Relaxed structures from a DFT study of these cases:
- interstitial H in Ti2AlN (P63/mmc)
- a neutral Al vacancy in Ti2AlN (P63/mmc)
- H trapped at a vacancy of Al in Ti2AlN (P63/mmc)
- a neutral N vacancy in Ti2AlN (P63/mmc)
- H trapped at a vacancy of N in Ti2AlN (P63/mmc)
- a neutral Ti vacancy in Ti2AlN (P63/mmc)
- H trapped at a vacancy of Ti in Ti2AlN (P63/mmc)
- H migration by the interstitial mechanism in Ti2AlN (P63/mmc)

They can include metastable forms, forms that only their symmetry keeps from distorting, and reference structures, such as a clean host or a free molecule. Many lattices were held, and may come from another functional. Learned potentials proposed many of the starting structures, and made any amorphous part.

A supercell (32 Al, 1 H, 31 N and 64 Ti atoms), relaxed in r2SCAN:
128
Lattice="-5.9597 -10.3225 0 -11.9194 0 0 0 0 -13.6221" pbc="T T T"
N -13.409 -7.742 -13.617
N -10.428 -7.743 -13.616
N -11.92 -5.16 -13.616
Ti -14.914 -8.611 -12.458
Ti -11.921 -8.604 -12.452
Ti -8.926 -8.611 -12.459
Ti -13.412 -6.022 -12.452
Ti -10.429 -6.021 -12.453
Ti -7.447 -6.028 -12.454
Ti -4.474 -6.029 -12.456
Ti -11.921 -3.425 -12.459
Ti -8.944 -3.435 -12.454
Ti -5.962 -3.442 -12.453
Ti -2.979 -3.437 -12.455
Ti -7.458 -0.86 -12.456
Ti -4.466 -0.861 -12.455
Ti -5.958 -8.57 -12.431
Ti -10.401 -0.875 -12.432
Ti -1.525 -0.88 -12.432
Al -16.398 -9.467 -10.212
Al -13.418 -9.462 -10.217
Al -10.421 -9.461 -10.217
Al -7.441 -9.469 -10.212
Al -14.903 -6.889 -10.217
Al -11.92 -6.882 -10.216
Al -8.936 -6.889 -10.217
Al -5.96 -6.895 -10.216
Al -13.405 -4.295 -10.217
Al -10.434 -4.294 -10.217
Al -7.452 -4.303 -10.218
Al -4.47 -4.302 -10.219
Al -11.921 -1.71 -10.212
Al -8.951 -1.714 -10.216
Al -5.96 -1.72 -10.219
Al -2.969 -1.714 -10.215
Ti -14.9 -8.602 -7.98
Ti -11.922 -8.603 -7.982
Ti -8.944 -8.602 -7.98
Ti -5.962 -8.603 -7.984
Ti -13.411 -6.024 -7.982
Ti -10.432 -6.023 -7.982
Ti -7.452 -6.022 -7.984
Ti -4.472 -6.022 -7.983
Ti -11.922 -3.444 -7.98
Ti -8.941 -3.443 -7.984
Ti -5.962 -3.442 -7.983
Ti -2.983 -3.443 -7.984
Ti -10.431 -0.862 -7.984
Ti -7.452 -0.861 -7.983
Ti -4.473 -0.862 -7.984
Ti -1.494 -0.862 -7.983
N -13.408 -7.741 -6.81
N -10.43 -7.742 -6.811
N -7.45 -7.741 -6.812
N -4.469 -7.74 -6.811
N -11.919 -5.162 -6.81
N -8.939 -5.161 -6.811
N -5.959 -5.16 -6.813
N -2.98 -5.161 -6.811
N -10.429 -2.581 -6.812
N -7.449 -2.581 -6.813
N -4.47 -2.581 -6.813
N -1.49 -2.582 -6.812
N -8.938 0 -6.811
N -5.959 0 -6.811
N -2.981 0 -6.812
N 0 0 -6.812
Ti -16.385 -9.46 -5.64
Ti -13.405 -9.46 -5.639
Ti -10.427 -9.461 -5.64
Ti -7.447 -9.46 -5.639
Ti -14.896 -6.879 -5.639
Ti -11.917 -6.88 -5.64
Ti -8.937 -6.879 -5.639
Ti -5.957 -6.878 -5.643
Ti -13.407 -4.3 -5.64
Ti -10.426 -4.3 -5.639
Ti -7.447 -4.299 -5.641
Ti -4.467 -4.299 -5.641
Ti -11.916 -1.719 -5.639
Ti -8.935 -1.72 -5.643
Ti -5.956 -1.72 -5.641
Ti -2.978 -1.72 -5.644
Al -14.909 -8.608 -3.408
Al -11.918 -8.602 -3.404
Al -8.927 -8.608 -3.407
Al -5.958 -8.612 -3.411
Al -13.409 -6.02 -3.404
Al -10.426 -6.02 -3.405
Al -7.445 -6.028 -3.406
Al -4.474 -6.027 -3.406
Al -11.918 -3.427 -3.407
Al -8.943 -3.433 -3.406
Al -5.958 -3.44 -3.407
Al -2.975 -3.433 -3.406
Al -10.437 -0.854 -3.412
Al -7.457 -0.861 -3.406
Al -4.46 -0.86 -3.406
Al -1.481 -0.855 -3.411
Ti -13.412 -9.461 -1.168
Ti -10.421 -9.462 -1.167
Ti -16.353 -9.441 -1.191
Ti -7.478 -9.448 -1.191
Ti -14.899 -6.885 -1.168
Ti -11.917 -6.88 -1.17
Ti -8.934 -6.887 -1.169
Ti -5.958 -6.897 -1.164
Ti -13.405 -4.293 -1.167
Ti -10.431 -4.294 -1.169
Ti -7.449 -4.301 -1.17
Ti -4.466 -4.3 -1.17
Ti -11.921 -1.752 -1.191
Ti -8.952 -1.711 -1.164
Ti -5.957 -1.718 -1.17
Ti -2.964 -1.711 -1.165
N -7.453 -7.736 0
N -4.465 -7.734 -0.001
N -8.939 -5.161 0
N -5.959 -5.162 -0.007
N -2.98 -5.161 0
N -10.426 -2.586 0
N -7.45 -2.579 -0.007
N -4.469 -2.58 -0.006
N -1.495 -2.588 0.001
N -8.93 0.001 -0.001
N -5.96 0 0
N -2.989 0 0.001
H 0 -0.001 0.001

A supercell (32 Al, 32 N and 63 Ti atoms), relaxed in r2SCAN:
127
Lattice="-5.9597 -10.3225 0 -11.9194 0 0 0 0 -13.6221" pbc="T T T"
N -8.943 -10.263 -13.6
N -13.36 -2.612 -13.599
N -4.52 -2.61 -13.6
Ti -14.903 -8.604 -12.454
Ti -11.919 -8.61 -12.457
Ti -5.967 -8.609 -12.454
Ti -13.416 -6.016 -12.456
Ti -10.427 -6.02 -12.451
Ti -7.453 -6.02 -12.45
Ti -4.47 -6.016 -12.456
Ti -8.941 -3.444 -12.45
Ti -2.983 -3.398 -12.515
Ti -10.44 -0.863 -12.455
Ti -7.446 -0.862 -12.456
Ti -4.434 -0.884 -12.515
Ti -1.533 -0.884 -12.514
Ti -8.94 -8.564 -12.431
Ti -11.887 -3.459 -12.431
Ti -5.994 -3.46 -12.431
Al -16.389 -9.462 -10.217
Al -13.413 -9.461 -10.218
Al -10.428 -9.474 -10.229
Al -7.454 -9.475 -10.229
Al -14.9 -6.885 -10.218
Al -11.918 -6.88 -10.22
Al -8.94 -6.869 -10.207
Al -5.966 -6.881 -10.219
Al -13.42 -4.293 -10.228
Al -10.419 -4.307 -10.207
Al -7.463 -4.308 -10.207
Al -4.462 -4.293 -10.229
Al -11.932 -1.717 -10.229
Al -8.942 -1.725 -10.219
Al -5.949 -1.717 -10.229
Al -2.982 -1.721 -10.236
Ti -14.903 -8.604 -7.982
Ti -11.922 -8.606 -7.987
Ti -8.943 -8.606 -7.99
Ti -5.965 -8.606 -7.987
Ti -13.414 -6.021 -7.987
Ti -10.434 -6.023 -7.976
Ti -7.454 -6.024 -7.975
Ti -4.472 -6.022 -7.986
Ti -11.925 -3.441 -7.99
Ti -8.944 -3.442 -7.975
Ti -5.961 -3.441 -7.99
Ti -2.984 -3.441 -7.987
Ti -10.436 -0.862 -7.986
Ti -7.451 -0.861 -7.986
Ti -4.472 -0.863 -7.987
Ti -1.496 -0.863 -7.987
N -13.411 -7.742 -6.812
N -10.431 -7.744 -6.812
N -7.451 -7.744 -6.811
N -4.471 -7.742 -6.812
N -11.922 -5.161 -6.812
N -8.94 -5.161 -6.806
N -5.959 -5.16 -6.812
N -2.98 -5.161 -6.815
N -10.432 -2.58 -6.811
N -7.449 -2.58 -6.812
N -4.471 -2.581 -6.813
N -1.491 -2.581 -6.812
N -8.941 0 -6.812
N -5.961 0 -6.815
N -2.981 0 -6.812
N -0.001 0 -6.816
Ti -16.391 -9.463 -5.637
Ti -13.404 -9.463 -5.636
Ti -10.429 -9.462 -5.646
Ti -7.448 -9.463 -5.645
Ti -14.897 -6.876 -5.636
Ti -11.92 -6.881 -5.646
Ti -8.938 -6.886 -5.637
Ti -5.956 -6.881 -5.646
Ti -13.41 -4.299 -5.646
Ti -10.433 -4.297 -5.637
Ti -7.443 -4.296 -5.637
Ti -4.465 -4.298 -5.646
Ti -11.92 -1.717 -5.646
Ti -8.938 -1.717 -5.646
Ti -5.955 -1.717 -5.646
Ti -2.977 -1.718 -5.639
Al -14.9 -8.602 -3.402
Al -11.918 -8.6 -3.406
Al -8.94 -8.617 -3.396
Al -5.964 -8.6 -3.405
Al -13.407 -6.02 -3.406
Al -10.431 -6.022 -3.407
Al -7.45 -6.021 -3.407
Al -4.471 -6.019 -3.405
Al -11.933 -3.433 -3.396
Al -8.94 -3.44 -3.407
Al -5.946 -3.432 -3.396
Al -2.981 -3.419 -3.393
Al -10.43 -0.864 -3.405
Al -7.449 -0.862 -3.405
Al -4.452 -0.871 -3.393
Al -1.511 -0.872 -3.391
Ti -16.389 -9.461 -1.164
Ti -13.409 -9.462 -1.166
Ti -14.899 -6.88 -1.165
Ti -11.917 -6.88 -1.175
Ti -8.938 -6.875 -1.173
Ti -5.961 -6.88 -1.174
Ti -10.423 -4.303 -1.173
Ti -7.453 -4.302 -1.171
Ti -8.939 -1.721 -1.174
Ti -10.401 -9.475 -1.142
Ti -7.48 -9.477 -1.141
Ti -13.407 -4.269 -1.142
Ti -4.472 -4.267 -1.141
Ti -11.947 -1.738 -1.14
Ti -5.931 -1.739 -1.141
N -13.409 -7.741 0
N -10.43 -7.742 -0.002
N -7.451 -7.742 -0.002
N -4.472 -7.742 0.001
N -11.92 -5.161 -0.002
N -8.94 -5.161 -0.003
N -5.961 -5.16 -0.001
N -2.98 -5.144 -0.012
N -10.431 -2.581 -0.002
N -7.45 -2.581 -0.001
N -8.941 -0.001 0.001
N -5.946 -0.008 -0.012
N -0.017 -0.009 -0.011

A supercell (32 Al, 1 H, 32 N and 63 Ti atoms), relaxed in r2SCAN:
128
Lattice="-5.9597 -10.3225 0 -11.9194 0 0 0 0 -13.6221" pbc="T T T"
N -8.946 -10.255 -13.584
N -7.45 -7.729 -13.609
N -13.355 -2.619 -13.584
N -10.419 -2.587 -13.609
N -4.519 -2.608 -13.6
N -0.007 -0.003 -13.618
Ti -14.903 -8.604 -12.455
Ti -11.919 -8.61 -12.456
Ti -5.963 -8.604 -12.454
Ti -13.416 -6.017 -12.456
Ti -4.468 -6.015 -12.454
Ti -2.983 -3.397 -12.512
Ti -10.434 -0.862 -12.454
Ti -7.444 -0.861 -12.454
Ti -4.434 -0.884 -12.512
Ti -1.529 -0.882 -12.507
Ti -8.939 -8.563 -12.434
Ti -10.427 -6.019 -12.449
Ti -7.451 -6.017 -12.447
Ti -11.886 -3.459 -12.434
Ti -5.991 -3.459 -12.427
Ti -8.937 -3.443 -12.447
Al -16.387 -9.461 -10.217
Al -13.412 -9.46 -10.218
Al -10.429 -9.473 -10.228
Al -7.453 -9.473 -10.227
Al -14.899 -6.884 -10.218
Al -11.918 -6.88 -10.22
Al -8.94 -6.867 -10.206
Al -5.963 -6.877 -10.217
Al -13.418 -4.294 -10.228
Al -10.418 -4.308 -10.206
Al -7.461 -4.307 -10.205
Al -4.461 -4.293 -10.228
Al -11.931 -1.718 -10.227
Al -8.938 -1.725 -10.217
Al -5.949 -1.716 -10.228
Al -2.982 -1.721 -10.233
Ti -14.902 -8.603 -7.984
Ti -11.922 -8.605 -7.988
Ti -8.944 -8.606 -7.99
Ti -5.966 -8.606 -7.986
Ti -13.414 -6.022 -7.988
Ti -10.433 -6.023 -7.976
Ti -7.454 -6.024 -7.975
Ti -4.473 -6.022 -7.987
Ti -11.925 -3.442 -7.99
Ti -8.944 -3.443 -7.975
Ti -5.963 -3.442 -7.992
Ti -2.984 -3.442 -7.988
Ti -10.436 -0.863 -7.986
Ti -7.452 -0.861 -7.987
Ti -4.473 -0.863 -7.988
Ti -1.496 -0.863 -7.987
N -13.411 -7.742 -6.814
N -10.431 -7.743 -6.812
N -7.451 -7.744 -6.813
N -4.471 -7.742 -6.813
N -11.922 -5.161 -6.812
N -8.941 -5.161 -6.805
N -5.961 -5.162 -6.812
N -2.981 -5.162 -6.816
N -10.433 -2.58 -6.813
N -7.451 -2.581 -6.812
N -4.473 -2.582 -6.817
N -1.492 -2.581 -6.814
N -8.941 0 -6.813
N -5.961 0 -6.816
N -2.981 -0.001 -6.814
N -0.001 0 -6.816
Ti -16.388 -9.461 -5.643
Ti -13.403 -9.462 -5.637
Ti -10.429 -9.462 -5.647
Ti -7.449 -9.461 -5.641
Ti -14.896 -6.876 -5.637
Ti -11.92 -6.881 -5.645
Ti -8.938 -6.887 -5.635
Ti -5.957 -6.883 -5.643
Ti -13.409 -4.3 -5.647
Ti -10.434 -4.296 -5.635
Ti -7.444 -4.298 -5.637
Ti -4.468 -4.3 -5.648
Ti -11.919 -1.719 -5.642
Ti -8.94 -1.716 -5.643
Ti -5.959 -1.719 -5.648
Ti -2.985 -1.722 -5.638
Al -1.526 -0.88 -3.493
Al -14.899 -8.601 -3.403
Al -11.918 -8.6 -3.406
Al -8.946 -8.612 -3.396
Al -5.955 -8.598 -3.404
Al -13.407 -6.021 -3.406
Al -10.429 -6.021 -3.406
Al -7.448 -6.019 -3.406
Al -4.47 -6.017 -3.404
Al -11.931 -3.441 -3.396
Al -8.937 -3.44 -3.406
Al -5.948 -3.433 -3.398
Al -2.995 -3.436 -3.404
Al -10.424 -0.858 -3.404
Al -7.447 -0.862 -3.404
Al -4.474 -0.875 -3.404
H -1.598 -0.922 -1.804
Ti -16.391 -9.463 -1.167
Ti -13.406 -9.461 -1.166
Ti -14.897 -6.879 -1.166
Ti -11.915 -6.879 -1.175
Ti -8.933 -6.875 -1.17
Ti -5.959 -6.878 -1.171
Ti -10.421 -4.298 -1.17
Ti -7.45 -4.301 -1.17
Ti -8.937 -1.72 -1.172
Ti -10.401 -9.474 -1.142
Ti -7.47 -9.474 -1.143
Ti -13.406 -4.27 -1.142
Ti -4.471 -4.265 -1.139
Ti -11.94 -1.731 -1.143
Ti -5.929 -1.739 -1.139
N -13.408 -7.741 0
N -10.428 -7.741 -0.002
N -4.469 -7.739 0.001
N -11.918 -5.16 -0.002
N -8.938 -5.16 -0.002
N -5.959 -5.16 0.001
N -2.979 -5.144 -0.011
N -7.449 -2.58 0.001
N -8.938 0 0.001
N -5.945 -0.007 -0.011
